Relaxed structures: P4/nmm HfSiS(001) on P63mc CdSe(10-10)

10 cells of HfSiS(001) on 4 of CdSe(10-10), with [100] along [0001]; the film is strained by +0.3% and −1.5% in the plane and +0.8% along its normal. The learned potential PET-MAD placed the film on the substrate, for up to three pairs of terminations. DFT then relaxed up to 6 Å on each side of the interface, with the rest of the substrate held and the rest of the film rigid, and the same atoms of each slab alone.

The strained slab of P4/nmm HfSiS(001) alone (40 Hf, 40 S and 40 Si atoms), relaxed in r2SCAN+rVV10:
120
Lattice="0 7.0487 0 -17.3138 0 0 0 0 28" pbc="T T F"
S -14.74 2.58 6.813
S -11.277 2.58 6.813
S -7.815 2.58 6.813
S -4.352 2.58 6.813
S -0.889 2.58 6.813
S -14.74 6.105 6.813
S -11.277 6.105 6.813
S -7.815 6.105 6.813
S -4.352 6.105 6.813
S -0.889 6.105 6.813
Hf -16.472 0.818 7.82
Hf -13.009 0.818 7.82
Hf -9.546 0.818 7.82
Hf -6.083 0.818 7.82
Hf -2.62 0.818 7.82
Hf -16.472 4.343 7.82
Hf -13.009 4.343 7.82
Hf -9.546 4.343 7.82
Hf -6.083 4.343 7.82
Hf -2.62 4.343 7.82
Si -14.74 0.818 9.958
Si -11.277 0.818 9.958
Si -7.815 0.818 9.958
Si -4.352 0.818 9.958
Si -0.889 0.818 9.958
Si -16.472 2.58 9.958
Si -13.009 2.58 9.958
Si -9.546 2.58 9.958
Si -6.083 2.58 9.958
Si -2.621 2.58 9.958
Si -14.74 4.343 9.958
Si -11.277 4.343 9.958
Si -7.815 4.343 9.958
Si -4.352 4.343 9.958
Si -0.889 4.343 9.958
Si -16.472 6.105 9.958
Si -13.009 6.105 9.958
Si -9.546 6.105 9.958
Si -6.083 6.105 9.958
Si -2.621 6.105 9.958
Hf -14.74 2.58 12.119
Hf -11.277 2.58 12.119
Hf -7.815 2.58 12.119
Hf -4.352 2.58 12.119
Hf -0.889 2.58 12.119
Hf -14.74 6.105 12.119
Hf -11.277 6.105 12.119
Hf -7.815 6.105 12.119
Hf -4.352 6.105 12.119
Hf -0.889 6.105 12.119
S -16.472 0.818 13.022
S -13.009 0.818 13.022
S -9.546 0.818 13.022
S -6.083 0.818 13.022
S -2.621 0.818 13.022
S -16.472 4.343 13.022
S -13.009 4.343 13.022
S -9.546 4.343 13.022
S -6.083 4.343 13.022
S -2.621 4.343 13.022
S -14.74 2.58 14.974
S -11.277 2.58 14.974
S -7.814 2.58 14.974
S -4.351 2.58 14.974
S -0.889 2.58 14.974
S -14.74 6.105 14.974
S -11.277 6.105 14.974
S -7.814 6.105 14.974
S -4.351 6.105 14.974
S -0.889 6.105 14.974
Hf -16.471 0.818 15.876
Hf -13.008 0.818 15.876
Hf -9.546 0.818 15.876
Hf -6.083 0.818 15.876
Hf -2.62 0.818 15.876
Hf -16.471 4.342 15.876
Hf -13.008 4.342 15.876
Hf -9.546 4.342 15.876
Hf -6.083 4.342 15.876
Hf -2.62 4.342 15.876
Si -14.742 0.819 18.012
Si -11.279 0.819 18.012
Si -7.817 0.819 18.012
Si -4.354 0.819 18.012
Si -0.891 0.819 18.012
Si -16.473 2.581 18.004
Si -13.01 2.581 18.004
Si -9.547 2.581 18.004
Si -6.084 2.581 18.004
Si -2.621 2.581 18.004
Si -14.742 4.343 18.012
Si -11.279 4.343 18.012
Si -7.817 4.343 18.012
Si -4.354 4.343 18.012
Si -0.891 4.343 18.012
Si -16.473 6.105 18.004
Si -13.01 6.105 18.004
Si -9.547 6.105 18.004
Si -6.084 6.105 18.004
Si -2.621 6.105 18.004
Hf -14.739 2.58 20.13
Hf -11.276 2.58 20.13
Hf -7.814 2.58 20.13
Hf -4.351 2.58 20.13
Hf -0.888 2.58 20.13
Hf -14.739 6.105 20.13
Hf -11.276 6.105 20.13
Hf -7.814 6.105 20.13
Hf -4.351 6.105 20.13
Hf -0.888 6.105 20.13
S -16.471 0.818 21.119
S -13.008 0.818 21.119
S -9.546 0.818 21.119
S -6.083 0.818 21.119
S -2.62 0.818 21.119
S -16.471 4.343 21.119
S -13.008 4.343 21.119
S -9.546 4.343 21.119
S -6.083 4.343 21.119
S -2.62 4.343 21.119
